Relaxed structures from a DFT study of these cases:
- tricarbonyl(trimethylenemethane)ruthenium adsorbed on a full inhibitor layer of 1-octanethiol (bound by OctSH → C8H17S* + ½ H2; 6.1 per nm²) on bare Cu(111)
- the reaction Ru(tmm)(CO)3 → Ru(tmm)(CO)2* + CO* (Ru(tmm)(CO)3 = tricarbonyl(trimethylenemethane)ruthenium) at a full inhibitor layer of 1-octanethiol (bound by OctSH → C8H17S* + ½ H2; 6.1 per nm²) on bare Cu(111)
- the reaction Ru(tmm)(CO)3 → Ru(CO)3* + tmm* (Ru(tmm)(CO)3 = tricarbonyl(trimethylenemethane)ruthenium) at a full inhibitor layer of 1-octanethiol (bound by OctSH → C8H17S* + ½ H2; 6.1 per nm²) on bare Cu(111)
- the reaction [C8H17S]* + Ru(tmm)(CO)3 → [C8H17S]Ru(tmm)(CO)2* + CO (Ru(tmm)(CO)3 = tricarbonyl(trimethylenemethane)ruthenium) at a full inhibitor layer of 1-octanethiol (bound by OctSH → C8H17S* + ½ H2; 6.1 per nm²) on bare Cu(111)
- tricarbonyl(trimethylenemethane)ruthenium adsorbed on a full inhibitor layer of 1-octanethiol (bound by OctSH → C8H17S* + ½ H2; 6.1 per nm²), less one molecule per cell, on bare Cu(111)
- the reaction Ru(tmm)(CO)3 → Ru(tmm)(CO)2* + CO* (Ru(tmm)(CO)3 = tricarbonyl(trimethylenemethane)ruthenium) at a full inhibitor layer of 1-octanethiol (bound by OctSH → C8H17S* + ½ H2; 6.1 per nm²), less one molecule per cell, on bare Cu(111)
- the reaction [C8H17S]* + Ru(tmm)(CO)3 → [C8H17S]Ru(tmm)(CO)2* + CO (Ru(tmm)(CO)3 = tricarbonyl(trimethylenemethane)ruthenium) at a full inhibitor layer of 1-octanethiol (bound by OctSH → C8H17S* + ½ H2; 6.1 per nm²), less one molecule per cell, on bare Cu(111)
- the reaction Ru(tmm)(CO)3 → Ru(CO)3* + tmm* (Ru(tmm)(CO)3 = tricarbonyl(trimethylenemethane)ruthenium) at a full inhibitor layer of 1-octanethiol (bound by OctSH → C8H17S* + ½ H2; 6.1 per nm²), less one molecule per cell, on bare Cu(111)

They can include metastable forms and reference structures, such as a clean host or a free molecule. Learned potentials proposed many of the starting structures, and made any amorphous part.

A slab (C71Cu108H142O3RuS8), relaxed in r2SCAN+rVV10 with the first 54 atoms held:
333
Lattice="13.0813 0 0 -6.5407 11.3288 0 0 0 35" pbc="T T F"
Cu 2.907 0 6
Cu 7.267 0 6
Cu 11.628 0 6
Cu 0.727 1.259 6
Cu 5.087 1.259 6
Cu 9.448 1.259 6
Cu -1.454 2.518 6
Cu 2.907 2.518 6
Cu 7.267 2.518 6
Cu 0.727 3.776 6
Cu 5.087 3.776 6
Cu 9.448 3.776 6
Cu -1.454 5.035 6
Cu 2.907 5.035 6
Cu 7.267 5.035 6
Cu -3.634 6.294 6
Cu 0.727 6.294 6
Cu 5.087 6.294 6
Cu -1.454 7.553 6
Cu 2.907 7.553 6
Cu 7.267 7.553 6
Cu -3.634 8.811 6
Cu 0.727 8.811 6
Cu 5.087 8.811 6
Cu -5.814 10.07 6
Cu -1.453 10.07 6
Cu 2.907 10.07 6
Cu 1.454 0 8.055
Cu 5.814 0 8.055
Cu 10.174 0 8.055
Cu -0.727 1.259 8.055
Cu 3.634 1.259 8.055
Cu 7.994 1.259 8.055
Cu 1.454 2.518 8.055
Cu 5.814 2.518 8.055
Cu 10.174 2.518 8.055
Cu -0.727 3.776 8.055
Cu 3.634 3.776 8.055
Cu 7.994 3.776 8.055
Cu -2.907 5.035 8.055
Cu 1.454 5.035 8.055
Cu 5.814 5.035 8.055
Cu -0.727 6.294 8.055
Cu 3.634 6.294 8.055
Cu 7.994 6.294 8.055
Cu -2.907 7.553 8.055
Cu 1.454 7.553 8.055
Cu 5.814 7.553 8.055
Cu -5.087 8.811 8.055
Cu -0.727 8.811 8.055
Cu 3.634 8.811 8.055
Cu -2.907 10.07 8.055
Cu 1.454 10.07 8.055
Cu 5.814 10.07 8.055
Cu 2.16 1.248 10.066
Cu 6.55 1.261 10.13
Cu 10.895 1.262 10.097
Cu -0.013 2.511 10.108
Cu 4.368 2.498 10.089
Cu 8.7 2.531 10.108
Cu 6.543 3.749 10.134
Cu 2.176 3.775 10.078
Cu 10.889 3.764 10.106
Cu -0.003 5.033 10.136
Cu 4.344 5.008 10.135
Cu 8.717 5.037 10.128
Cu -2.178 6.297 10.107
Cu 2.179 6.291 10.129
Cu 6.542 6.273 10.113
Cu 0.005 7.524 10.12
Cu 4.375 7.505 10.122
Cu 8.724 7.533 10.085
Cu -2.171 8.79 10.13
Cu 2.19 8.794 10.143
Cu -0.002 10.043 10.089
Cu 4.345 10.043 10.087
Cu -4.377 10.056 10.091
Cu -2.184 11.303 10.072
Cu 2.182 11.301 10.073
Cu 6.533 11.296 10.082
Cu 6.534 8.806 10.155
Cu 2.882 2.501 12.048
Cu 2.856 0.035 12.07
Cu 0.736 1.248 12.111
Cu 5.093 1.233 12.135
Cu 9.457 1.305 12.073
Cu 0.722 3.699 12.133
Cu -1.428 5.045 12.133
Cu 7.252 7.495 12.127
Cu -3.608 8.841 12.104
Cu -1.44 10.064 12.143
Cu 0.711 11.271 12.081
Cu 5.044 11.313 12.06
Cu 11.618 2.508 12.167
Cu 5.059 3.696 12.171
Cu 9.418 3.769 12.166
Cu 2.911 5.01 12.176
Cu 7.27 4.992 12.189
Cu 5.127 6.18 12.199
Cu 0.741 6.345 12.211
Cu -3.65 6.367 12.155
Cu -1.447 7.517 12.203
Cu 2.957 7.498 12.176
Cu 0.784 8.799 12.154
Cu 5.073 8.795 12.158
Cu -5.82 10.085 12.236
Cu 2.9 10.15 12.194
Cu 7.248 2.559 12.339
S -0.023 0.161 13.928
S 8.259 0.84 13.867
S 1.387 4.967 13.921
S -2.841 5.173 13.905
S -4.863 8.601 13.925
S -2.239 11.303 13.869
C -1.293 2.627 14.01
H 5.614 7.081 14.029
S -0.426 8.496 14.01
S 3.61 8.889 13.978
C 4.496 3.216 14.344
Ru 6.069 4.241 14.498
O 3.507 2.674 14.648
C 5.183 6.281 14.627
H 4.114 6.337 14.739
H 7.832 6.423 14.708
H 10.308 0.142 14.894
O -1.131 2.773 15.136
H 5.814 1.281 15.196
H 1.346 1.652 15.225
C 9.451 0.7 15.264
H -0.922 4.922 15.324
H -3.344 7.406 15.331
H 5.67 8.65 15.267
H -2.977 9.137 15.285
H -4.64 11.309 15.337
C 5.292 0.345 15.378
C 1.019 0.623 15.384
C 7.278 3.113 15.379
C 7.383 5.765 15.431
H 1.492 8.287 15.415
C -3.776 8.401 15.408
H -0.505 10.876 15.413
H 9.763 1.723 15.456
H 3.137 4.617 15.498
C -1.859 5.452 15.456
H -1.645 6.518 15.478
H 0.496 6.823 15.453
C 0.471 7.906 15.503
C 4.684 9.051 15.5
C 2.179 5.101 15.589
H 4.802 10.122 15.649
C 5.999 5.88 15.737
H 2.342 6.165 15.76
H 8.021 5.341 16.186
O 7.93 2.798 16.286
H 9.942 4.035 16.434
H 2.087 10.369 16.352
C 8.811 0.108 16.504
H 3.692 1.196 16.529
H 1.05 3.489 16.477
H 3.734 7.388 16.508
C 4.451 0.416 16.637
C 5.499 4.857 16.583
C 0.24 0.461 16.676
H 7.835 0.566 16.651
H -0.63 1.121 16.67
C 1.383 4.5 16.729
C -2.649 4.983 16.663
H 7.71 7.847 16.722
C 4.06 8.407 16.725
C -4.558 8.576 16.697
H -5.028 9.561 16.711
H 6.392 10.771 16.734
H 4.446 4.794 16.795
H 9.635 5.706 16.846
H -1.207 7.925 16.843
C -0.211 8.371 16.777
H -0.368 9.452 16.753
H -2.627 10.802 16.775
H 0.482 5.091 16.896
H 3.162 8.963 16.993
H 6.159 4.442 17.338
H 10.063 1.384 17.7
H 5.841 1.65 17.737
C 9.657 0.364 17.753
H 5.731 7.572 17.812
H 3.986 11.025 17.775
C 1.073 0.728 17.925
C 5.307 0.701 17.87
H 1.556 1.71 17.859
H 2.976 3.687 17.943
H -1.217 3.953 17.914
H -3.132 7.476 17.896
C 4.987 8.365 17.94
H 1.889 -0.001 17.985
C 2.227 4.488 18.007
C -1.876 4.827 17.967
H 0.921 6.971 17.977
C 0.589 8.015 18.026
C -3.703 8.41 17.952
H -2.954 9.208 18.008
H 5.551 9.301 18.021
H -0.459 11.259 17.963
H 2.795 5.426 18.068
H -1.23 5.697 18.138
H 1.503 8.615 18.054
H 9.53 3.88 18.924
C 8.862 0.23 19.047
H 8.059 0.977 19.043
H 3.772 1.558 19.121
C 10.239 4.689 19.139
H 3.581 7.248 19.136
H 1.818 10.582 19.076
C 0.231 0.649 19.193
C 4.498 0.737 19.161
H -0.515 1.456 19.188
H 9.636 5.605 19.203
H 7.882 7.529 19.223
C 4.201 8.15 19.228
C -4.537 8.405 19.227
H -5.202 9.279 19.232
H 6.192 11.046 19.183
H -2.638 11.147 19.234
H 0.846 3.415 19.283
C 1.432 4.341 19.295
H -1.049 7.551 19.341
C -0.193 8.235 19.313
H 3.495 8.981 19.345
H -0.623 9.246 19.313
H 0.7 5.154 19.357
C 9.706 0.408 20.302
H 10.202 1.387 20.262
H 3.976 10.997 20.312
H 6.098 0.054 20.421
C 5.356 0.863 20.413
H 5.932 1.798 20.376
H 5.672 7.143 20.443
C 1.048 0.707 20.476
H 1.643 1.627 20.496
H -1.776 3.414 20.509
H 3.031 3.538 20.497
C -2.158 4.443 20.48
C 2.323 4.378 20.53
H 2.94 5.286 20.499
H 1.155 7.073 20.526
H -3.009 7.548 20.476
C 5.06 8.054 20.48
C -3.695 8.404 20.496
H 5.771 8.89 20.495
H -3.05 9.293 20.505
H -4.765 11.215 20.476
H -1.275 5.089 20.558
C 0.653 8.049 20.563
H 1.459 8.792 20.566
H 8.093 4.465 20.764
H 8.751 2.984 21.423
C 8.907 0.303 21.594
H 8.08 1.022 21.573
C 8.645 4.056 21.617
C 0.196 0.624 21.734
C 4.55 0.809 21.706
H -0.53 1.449 21.74
H 3.845 1.649 21.738
C 10.024 4.703 21.687
H 3.506 7.262 21.748
H 1.89 10.644 21.653
H 6.136 11.033 21.706
H -2.611 11.232 21.706
C 1.552 4.344 21.843
H -3.197 5.785 21.798
H 7.95 7.453 21.787
C 4.242 8.076 21.764
C -4.515 8.362 21.777
H 3.656 9.003 21.796
H -5.225 9.199 21.781
H 0.924 3.444 21.879
H 0.857 5.193 21.879
H -0.899 7.362 21.885
C -0.146 8.161 21.853
H -0.711 9.103 21.851
H 10.534 4.37 22.6
C 9.749 0.534 22.842
H 10.246 1.509 22.761
H 6.834 3.868 22.815
C 7.843 4.28 22.891
H 4.015 11.122 22.874
H -0.433 11.3 22.923
C 1.012 0.655 23.019
C 5.415 0.82 22.959
H 1.62 1.566 23.038
H 6.046 1.716 22.952
H 3.155 3.537 23.025
H 3.086 5.284 23.016
H 5.644 7.031 23.014
H -2.964 7.575 23.041
C 5.089 7.977 23.025
C -3.664 8.416 23.04
H 5.847 8.768 23.007
H -3.039 9.317 23.01
H -4.813 11.154 23.01
C 2.46 4.385 23.065
H 7.748 5.348 23.105
H 1.29 7.158 23.097
C 0.719 8.093 23.103
H 1.467 8.893 23.064
H 8.332 3.816 23.752
C 8.946 0.479 24.134
H 8.18 1.258 24.154
H 1.893 10.847 24.242
C 0.153 0.583 24.273
C 4.61 0.771 24.251
H -0.552 1.418 24.314
H 3.939 1.63 24.332
C 4.277 8.084 24.309
C -4.48 8.398 24.325
H 6.105 10.99 24.296
H -2.549 11.2 24.297
C 1.692 4.361 24.379
H 3.529 7.289 24.374
H 7.994 7.492 24.392
C -0.081 8.203 24.393
H 3.743 9.038 24.355
H -0.641 9.142 24.428
H -5.16 9.252 24.375
H 1.087 3.455 24.462
H 1.015 5.216 24.452
H -0.806 7.388 24.476
H 9.586 0.614 25.009
H 5.261 0.772 25.127
H 0.761 0.613 25.18
H 2.363 4.394 25.24
H 4.915 8.016 25.192
H -3.835 8.434 25.206
H 0.565 8.165 25.272

A slab (C64Cu108H136S8), relaxed in r2SCAN+rVV10 with the first 54 atoms held:
316
Lattice="13.0813 0 0 -6.5407 11.3288 0 0 0 32.5" pbc="T T F"
Cu 2.907 0 6
Cu 7.267 0 6
Cu 11.628 0 6
Cu 0.727 1.259 6
Cu 5.087 1.259 6
Cu 9.448 1.259 6
Cu -1.454 2.518 6
Cu 2.907 2.518 6
Cu 7.267 2.518 6
Cu 0.727 3.776 6
Cu 5.087 3.776 6
Cu 9.448 3.776 6
Cu -1.454 5.035 6
Cu 2.907 5.035 6
Cu 7.267 5.035 6
Cu -3.634 6.294 6
Cu 0.727 6.294 6
Cu 5.087 6.294 6
Cu -1.454 7.553 6
Cu 2.907 7.553 6
Cu 7.267 7.553 6
Cu -3.634 8.811 6
Cu 0.727 8.811 6
Cu 5.087 8.811 6
Cu -5.814 10.07 6
Cu -1.453 10.07 6
Cu 2.907 10.07 6
Cu 1.454 0 8.056
Cu 5.814 0 8.056
Cu 10.174 0 8.056
Cu -0.727 1.259 8.056
Cu 3.634 1.259 8.056
Cu 7.994 1.259 8.056
Cu 1.454 2.518 8.056
Cu 5.814 2.518 8.056
Cu 10.174 2.518 8.056
Cu -0.727 3.776 8.056
Cu 3.634 3.776 8.056
Cu 7.994 3.776 8.056
Cu -2.907 5.035 8.056
Cu 1.454 5.035 8.056
Cu 5.814 5.035 8.056
Cu -0.727 6.294 8.056
Cu 3.634 6.294 8.056
Cu 7.994 6.294 8.056
Cu -2.907 7.553 8.056
Cu 1.454 7.553 8.056
Cu 5.814 7.553 8.056
Cu -5.087 8.811 8.056
Cu -0.727 8.811 8.056
Cu 3.634 8.811 8.056
Cu -2.907 10.07 8.056
Cu 1.454 10.07 8.056
Cu 5.814 10.07 8.056
Cu 6.531 1.248 10.14
Cu 10.889 1.244 10.132
Cu 2.168 1.253 10.137
Cu -0.005 2.518 10.095
Cu 4.349 2.508 10.077
Cu 8.716 2.512 10.1
Cu 6.543 3.749 10.093
Cu 2.17 3.756 10.102
Cu 10.894 3.753 10.102
Cu -0.026 5.024 10.141
Cu 4.322 5.024 10.097
Cu 8.722 5.024 10.109
Cu -2.19 6.293 10.098
Cu 2.169 6.293 10.098
Cu 6.542 6.298 10.091
Cu -0.006 7.532 10.096
Cu 4.351 7.54 10.08
Cu 8.716 7.537 10.103
Cu -2.195 8.804 10.134
Cu 2.168 8.796 10.135
Cu 6.529 8.802 10.141
Cu -4.36 10.073 10.093
Cu -0.001 10.067 10.093
Cu 4.363 10.062 10.099
Cu -2.178 11.314 10.1
Cu 2.18 11.307 10.091
Cu 6.541 11.312 10.094
Cu 0.74 1.256 12.141
Cu 5.096 1.29 12.148
Cu 9.452 1.251 12.137
Cu -1.447 2.553 12.147
Cu 5.099 3.802 12.099
Cu 7.251 5.023 12.105
Cu 5.099 6.244 12.098
Cu -3.642 6.326 12.148
Cu -1.452 7.486 12.143
Cu -3.634 8.8 12.145
Cu 0.737 8.796 12.143
Cu -5.806 10.106 12.138
Cu -1.445 10.119 12.146
Cu 2.917 10.103 12.137
Cu -3.622 11.275 12.147
Cu 0.735 11.274 12.142
Cu 5.097 11.253 12.147
Cu 2.933 2.572 12.155
Cu 7.243 2.594 12.186
Cu 0.732 3.73 12.157
Cu 9.442 3.72 12.153
Cu -1.478 5.022 12.166
Cu 2.925 5.026 12.156
Cu 0.732 6.316 12.152
Cu 2.929 7.476 12.154
Cu 7.238 7.451 12.185
Cu 5.091 8.76 12.158
S 3.582 1.244 13.915
S 7.961 1.234 13.903
S 12.316 1.224 13.903
S 1.4 5.02 13.941
S 10.01 5.015 13.946
S -0.779 8.782 13.896
S 3.548 8.782 13.915
S 7.929 8.795 13.897
H 3.29 4.046 15.09
H 1.026 0.269 15.2
H 9.731 0.298 15.234
H 5.415 0.392 15.228
H -1.289 4.024 15.238
H -1.185 5.791 15.243
H 3.332 5.823 15.152
H -3.397 7.85 15.242
C 0.386 1.143 15.35
C 9.116 1.195 15.35
H 1.01 2.038 15.299
H 9.764 2.07 15.257
H 5.345 2.158 15.282
C 2.693 4.944 15.272
H 5.25 7.727 15.262
H 0.947 7.842 15.279
H 5.371 9.49 15.319
H -3.404 9.62 15.32
H 0.981 9.613 15.309
C 4.746 1.247 15.356
C -1.868 4.944 15.353
C 4.675 8.649 15.377
C -4.034 8.728 15.37
C 0.328 8.738 15.376
H 12.057 0.16 16.636
C -0.405 1.066 16.641
C 3.96 1.177 16.649
C 8.329 1.192 16.646
C 2.001 4.914 16.622
H 7.628 7.746 16.643
H 3.133 7.839 16.63
H -1.177 7.867 16.632
C -4.856 8.666 16.644
C -0.503 8.732 16.644
H 3.377 0.249 16.67
H 7.655 0.326 16.655
H 11.977 1.908 16.688
H 3.226 1.992 16.672
H 7.687 2.079 16.682
H 1.341 4.038 16.668
H 9.725 4.162 16.687
C -2.634 4.988 16.662
H 1.341 5.787 16.703
H -3.231 5.907 16.698
C 3.852 8.667 16.651
H 7.508 9.495 16.653
H -1.148 9.619 16.663
H 3.251 9.584 16.679
H 1.194 0.24 17.838
H 9.887 0.282 17.832
H 3.606 4.012 17.755
C 2.958 4.896 17.81
H 3.625 5.766 17.762
H 5.587 0.446 17.864
C 0.486 1.077 17.879
C 9.221 1.153 17.883
C 4.848 1.256 17.886
H 1.098 1.987 17.878
H 9.878 2.032 17.893
H 5.426 2.189 17.863
H -1.188 3.966 17.901
C -1.739 4.916 17.895
H -0.976 5.705 17.853
H 5.305 7.658 17.887
H 0.989 7.802 17.891
H -3.267 7.912 17.894
C 4.705 8.577 17.911
C -4 8.726 17.905
C 0.355 8.697 17.904
H 5.425 9.404 17.923
H 1.045 9.55 17.902
H -3.413 9.654 17.905
C 2.203 4.9 19.134
H 12.17 0.089 19.186
H 3.483 0.244 19.202
H 7.745 0.238 19.151
C -0.312 1.009 19.174
C 8.42 1.104 19.178
C 4.051 1.183 19.181
H -1.036 1.833 19.194
H 3.299 1.982 19.19
H 7.77 1.987 19.235
H 1.526 4.035 19.168
H 9.711 4.329 19.159
C -2.544 5.052 19.182
H 1.551 5.784 19.171
H -3.017 6.043 19.204
H 7.683 7.714 19.194
H 3.165 7.771 19.182
H -1.157 7.857 19.186
C 3.872 8.61 19.185
C -4.827 8.652 19.184
C -0.47 8.714 19.184
H 3.253 9.517 19.188
H 7.507 9.455 19.177
H -1.109 9.608 19.193
H 3.748 4.005 20.341
H 3.768 5.757 20.341
H 9.931 0.148 20.383
H 1.272 0.239 20.414
H 5.66 0.477 20.423
C 9.282 1.032 20.431
C 0.554 1.069 20.425
C 4.912 1.279 20.432
H 1.159 1.984 20.403
H 5.483 2.217 20.41
C -1.722 4.847 20.449
C 3.097 4.889 20.366
H -0.805 5.447 20.39
H 5.339 7.666 20.447
H 0.994 7.774 20.446
C 0.379 8.683 20.446
H 1.09 9.519 20.427
H -3.414 9.686 20.436
H 9.963 1.893 20.45
H -1.391 3.801 20.488
H -3.25 7.948 20.467
C 4.711 8.567 20.454
C -3.993 8.753 20.454
H 5.411 9.412 20.453
H 8.562 5.084 21.09
H 9.234 3.551 21.594
H 7.821 0.111 21.714
H 12.214 0.123 21.74
H 3.532 0.272 21.737
C -0.247 1.03 21.719
C 8.47 0.996 21.719
C 4.109 1.206 21.723
H -0.952 1.87 21.737
H 7.789 1.857 21.746
H 3.363 2.011 21.737
H 1.631 4.029 21.691
C 2.305 4.897 21.668
C -2.467 5.198 21.738
H 1.65 5.779 21.688
H 3.191 7.752 21.745
H -1.152 7.908 21.738
C 3.887 8.6 21.734
C -4.819 8.701 21.733
C -0.436 8.739 21.729
H 3.258 9.498 21.738
H 7.515 9.505 21.714
H -1.043 9.655 21.739
C 9.207 4.616 21.841
H -2.539 6.287 21.83
H 7.689 7.765 21.762
H -1.873 4.863 22.598
H 10.009 0.134 22.947
H 1.25 1.976 22.93
H 3.831 4.015 22.897
C 3.175 4.893 22.917
H 3.839 5.765 22.897
H -3.377 9.736 22.943
H 1.321 0.233 22.952
H 5.711 0.478 22.953
C 9.328 0.991 22.977
C 0.624 1.078 22.967
C 4.969 1.285 22.976
H 9.972 1.878 22.975
H 5.548 2.216 22.956
H 5.372 7.675 22.978
H 1.012 7.758 22.972
H -3.259 7.999 23.033
C 4.743 8.573 22.993
C 0.416 8.677 22.989
C -3.98 8.822 22.999
H 5.44 9.419 22.969
H 1.141 9.498 22.975
C 8.598 4.807 23.223
H 7.572 4.431 23.268
H 8.576 5.865 23.497
H 9.18 4.282 23.985
C 2.354 4.897 24.2
H 1.695 5.769 24.24
H 7.875 0.072 24.307
H 12.275 0.176 24.331
H 3.613 0.263 24.33
C 8.512 0.959 24.263
C -0.176 1.067 24.261
C 4.165 1.205 24.267
H 7.86 1.833 24.332
H -0.835 1.938 24.32
H 3.433 2.015 24.326
H 1.719 4.009 24.26
H 3.245 7.769 24.342
H -1.095 7.892 24.333
C 3.935 8.614 24.282
C -0.401 8.735 24.271
C -4.804 8.831 24.278
H 3.338 9.528 24.346
H -5.493 9.68 24.299
H -0.997 9.651 24.318
H 7.674 7.923 24.365
H 9.156 0.95 25.145
H 0.478 1.083 25.136
H 4.81 1.273 25.145
H 2.987 4.917 25.089
H 4.584 8.578 25.16
H 0.239 8.707 25.156
H -4.168 8.896 25.163
